Relaxed structures: F-43m HoNiSb(110) on Cmcm Gd3NbO7(100)

3 cells of HoNiSb(110) on 1 of Gd3NbO7(100), with [1-1-2] along [001]; the film is strained by −2.2% and −3.0% in the plane and +1.9% along its normal. The learned potential PET-MAD placed the film on the substrate, for up to three pairs of terminations. DFT then relaxed up to 6 Å on each side of the interface, with the rest of the substrate held and the rest of the film rigid, and the same atoms of each slab alone.

The interface (30 Gd, 30 Ho, 10 Nb, 30 Ni, 70 O and 30 Sb atoms), relaxed in r2SCAN+rVV10:
200
Lattice="7.5122 0 0 0 10.5427 0 0 0 56" pbc="T T F"
Gd 1.875 3.152 7.521
Gd 5.632 7.391 7.522
O 3.874 3.9 7.726
O 7.394 3.902 7.725
O 0.123 6.66 7.744
O 3.631 6.656 7.742
O 1.874 1.576 8.843
O 5.633 8.964 8.844
Nb 0.005 5.275 9.028
Nb 3.759 5.271 9.027
O 1.88 4.631 9.177
O 5.636 5.907 9.173
O 5.634 1.145 9.368
O 1.879 9.396 9.371
Gd 3.755 0.001 9.5
Gd 0 10.541 9.499
O 3.944 3.967 10.625
O 7.324 3.966 10.623
O 0.185 6.569 10.634
O 3.57 6.57 10.632
Gd 1.878 2.901 10.858
Gd 5.634 7.641 10.86
Gd 5.635 2.582 11.013
Gd 1.879 7.958 11.014
O 0.342 1.282 11.352
O 3.411 1.282 11.353
O 4.099 9.261 11.353
O 7.168 9.26 11.354
Nb 0 0 12.819
Nb 3.756 0 12.819
O 5.634 0.698 12.819
O 5.634 3.838 12.819
O 1.878 3.906 12.819
Gd 0 5.271 12.819
Gd 3.756 5.271 12.819
O 5.634 6.637 12.819
O 1.878 6.705 12.819
O 1.878 9.845 12.819
O 0.239 1.304 14.278
O 3.517 1.304 14.278
O 3.995 9.238 14.278
O 7.274 9.238 14.278
Gd 5.634 2.444 14.543
Gd 1.878 8.098 14.543
Gd 1.878 2.827 14.809
Gd 5.634 7.716 14.809
O 3.995 3.967 15.074
O 7.274 3.967 15.074
O 0.239 6.576 15.074
O 3.517 6.576 15.074
Gd 0 0 16.533
Gd 3.756 0 16.533
O 1.878 1.433 16.533
O 5.634 1.366 16.533
O 1.878 4.574 16.533
Nb 0 5.271 16.533
Nb 3.756 5.271 16.533
O 5.634 5.969 16.533
O 5.634 9.11 16.533
O 1.878 9.177 16.533
O 3.995 3.967 17.993
O 7.274 3.967 17.993
O 0.239 6.576 17.993
O 3.517 6.576 17.993
Gd 1.878 2.827 18.258
Gd 5.634 7.716 18.258
Gd 5.634 2.444 18.523
Gd 1.878 8.098 18.523
O 0.239 1.304 18.789
O 3.517 1.304 18.789
O 3.995 9.238 18.789
O 7.274 9.238 18.789
Nb 0.022 -0.001 20.233
Nb 3.791 0.009 20.231
O 5.652 3.822 20.235
O 1.844 3.88 20.224
Gd 7.509 5.245 20.19
O 5.674 6.648 20.244
O 1.825 6.697 20.234
O 5.64 0.738 20.27
Gd 3.743 5.264 20.267
O 1.887 9.841 20.274
O 3.479 1.278 21.747
O 4.081 9.27 21.713
O 7.228 9.269 21.718
O 0.241 1.282 21.757
Gd 5.599 2.565 22.041
Gd 1.918 8.048 22.021
Gd 1.84 2.873 22.25
Gd 5.669 7.688 22.23
O 3.864 3.995 22.27
O 3.607 6.558 22.294
O 7.282 4.031 22.448
O 0.263 6.642 22.632
Gd 0.053 0.006 23.735
Gd 3.721 0.03 23.713
O 1.897 9.365 23.784
O 1.845 4.604 23.947
Nb 3.683 5.309 23.86
O 5.614 5.879 23.868
Nb 7.491 5.286 24.02
O 5.659 1.41 24.102
O 1.897 1.551 24.121
O 5.63 9.049 24.15
O 4.114 3.796 25.012
O 3.406 6.697 25.059
O 7.254 3.773 25.278
O 0.038 6.493 25.585
Gd 5.419 7.435 25.586
Gd 1.94 3.032 25.718
Ho 5.593 2.571 25.962
Sb 0.543 1.164 27.743
Ho 0.774 6.541 27.669
Ho 3.221 10.062 27.999
Ni 3.307 2.119 28.051
Sb 3.263 4.732 28.077
Ni 5.629 5.721 28.235
Sb 5.796 8.378 28.32
Ni 0.662 9.225 28.277
Ni 6.443 2.505 29.246
Sb 6.987 4.844 30.141
Sb 4.383 1.324 30.215
Ho 1.765 2.895 30.182
Sb 1.937 8.279 30.243
Ni 1.931 5.612 30.256
Ho 4.431 6.512 30.343
Ni 4.461 9.238 30.308
Ho 6.996 10.33 30.364
Ho 5.827 2.971 32.39
Ni 3.271 2.155 32.495
Sb 3.227 4.726 32.497
Ni 5.746 5.628 32.52
Ho 0.747 6.496 32.508
Sb 5.761 8.306 32.512
Ni 0.741 9.153 32.512
Ho 3.267 10.03 32.524
Sb 0.805 1.251 32.639
Sb 4.504 1.258 34.763
Ni 7.002 2.137 34.764
Ho 2.013 2.998 34.764
Sb 7.008 4.772 34.763
Ni 1.994 5.652 34.764
Ho 4.517 6.512 34.764
Sb 2 8.286 34.763
Ni 4.498 9.166 34.764
Ho 7.021 10.026 34.764
Sb 0.748 1.258 37.023
Ni 3.246 2.137 37.025
Ho 5.769 2.998 37.025
Sb 3.252 4.772 37.023
Ni 5.75 5.652 37.025
Ho 0.761 6.512 37.025
Sb 5.756 8.286 37.023
Ni 0.742 9.166 37.025
Ho 3.265 10.026 37.025
Sb 4.504 1.258 39.284
Ni 7.002 2.137 39.285
Ho 2.013 2.998 39.285
Sb 7.008 4.772 39.284
Ni 1.994 5.652 39.285
Ho 4.517 6.512 39.285
Sb 2 8.286 39.284
Ni 4.498 9.166 39.285
Ho 7.021 10.026 39.285
Sb 0.748 1.258 41.544
Ni 3.246 2.137 41.546
Ho 5.769 2.998 41.546
Sb 3.252 4.772 41.544
Ni 5.75 5.652 41.546
Ho 0.761 6.512 41.546
Sb 5.756 8.286 41.544
Ni 0.742 9.166 41.546
Ho 3.265 10.026 41.546
Sb 4.504 1.258 43.805
Ni 7.002 2.137 43.806
Ho 2.013 2.998 43.806
Sb 7.008 4.772 43.805
Ni 1.994 5.652 43.806
Ho 4.517 6.512 43.806
Sb 2 8.286 43.805
Ni 4.498 9.166 43.806
Ho 7.021 10.026 43.806
Sb 0.758 1.25 46.096
Ni 3.225 2.152 46.083
Ho 5.767 2.998 46.074
Sb 3.262 4.764 46.096
Ni 5.729 5.666 46.083
Ho 0.759 6.512 46.074
Sb 5.766 8.278 46.096
Ni 0.721 9.18 46.083
Ho 3.263 10.027 46.074
Ni 6.955 2.167 48.18
Ni 1.946 5.682 48.18
Ni 4.451 9.196 48.18
Sb 4.543 1.23 48.443
Ho 2.048 2.972 48.396
Sb 7.048 4.745 48.443
Ho 4.552 6.486 48.396
Sb 2.039 8.259 48.443
Ho 7.056 10.001 48.396

The strained slab of F-43m HoNiSb(110) alone (30 Ho, 30 Ni and 30 Sb atoms), relaxed in r2SCAN+rVV10:
90
Lattice="7.5122 0 0 0 10.5427 0 0 0 33.6" pbc="T T F"
Sb 3.315 1.194 6.548
Sb 5.819 4.708 6.548
Sb 0.811 8.223 6.548
Ho 0.816 2.936 6.662
Ho 3.32 6.45 6.662
Ho 5.824 9.964 6.662
Ni 5.779 2.095 6.86
Ni 0.77 5.61 6.86
Ni 3.275 9.124 6.86
Sb 7.076 1.184 8.897
Ni 2.005 2.107 8.909
Ho 4.573 2.934 8.899
Sb 2.068 4.698 8.897
Ni 4.509 5.621 8.909
Ho 7.077 6.448 8.899
Sb 4.572 8.213 8.897
Ni 7.013 9.136 8.909
Ho 2.069 9.963 8.899
Sb 3.299 1.199 11.162
Ni 5.809 2.076 11.168
Ho 0.809 2.943 11.158
Sb 5.803 4.714 11.162
Ni 0.801 5.59 11.168
Ho 3.313 6.457 11.158
Sb 0.795 8.228 11.162
Ni 3.305 9.104 11.168
Ho 5.817 9.971 11.158
Sb 7.062 1.197 13.412
Ni 2.048 2.077 13.413
Ho 4.571 2.937 13.413
Sb 2.054 4.711 13.412
Ni 4.552 5.591 13.413
Ho 7.075 6.452 13.413
Sb 4.558 8.226 13.412
Ni 7.056 9.105 13.413
Ho 2.067 9.966 13.413
Sb 3.306 1.197 15.672
Ni 5.804 2.077 15.674
Ho 0.815 2.937 15.674
Sb 5.81 4.711 15.672
Ni 0.796 5.591 15.674
Ho 3.319 6.452 15.674
Sb 0.802 8.226 15.672
Ni 3.3 9.105 15.674
Ho 5.823 9.966 15.674
Sb 7.062 1.197 17.933
Ni 2.048 2.077 17.934
Ho 4.571 2.937 17.934
Sb 2.054 4.711 17.933
Ni 4.552 5.591 17.934
Ho 7.075 6.452 17.934
Sb 4.558 8.226 17.933
Ni 7.056 9.105 17.934
Ho 2.067 9.966 17.934
Sb 3.306 1.197 20.193
Ni 5.804 2.077 20.195
Ho 0.815 2.937 20.195
Sb 5.81 4.711 20.193
Ni 0.796 5.591 20.195
Ho 3.319 6.452 20.195
Sb 0.802 8.226 20.193
Ni 3.3 9.105 20.195
Ho 5.823 9.966 20.195
Sb 7.062 1.197 22.454
Ni 2.048 2.077 22.455
Ho 4.571 2.937 22.455
Sb 2.054 4.711 22.454
Ni 4.552 5.591 22.455
Ho 7.075 6.452 22.455
Sb 4.558 8.226 22.454
Ni 7.056 9.105 22.455
Ho 2.067 9.966 22.455
Sb 3.316 1.189 24.744
Ni 5.783 2.091 24.732
Ho 0.813 2.937 24.723
Sb 5.82 4.704 24.744
Ni 0.775 5.605 24.732
Ho 3.317 6.452 24.723
Sb 0.812 8.218 24.744
Ni 3.279 9.12 24.732
Ho 5.821 9.966 24.723
Ni 2.001 2.107 26.829
Ni 4.505 5.621 26.829
Ni 7.009 9.135 26.829
Ho 4.606 2.912 27.045
Ho 7.11 6.426 27.045
Ho 2.102 9.94 27.045
Sb 7.101 1.17 27.092
Sb 2.093 4.684 27.092
Sb 4.598 8.198 27.092
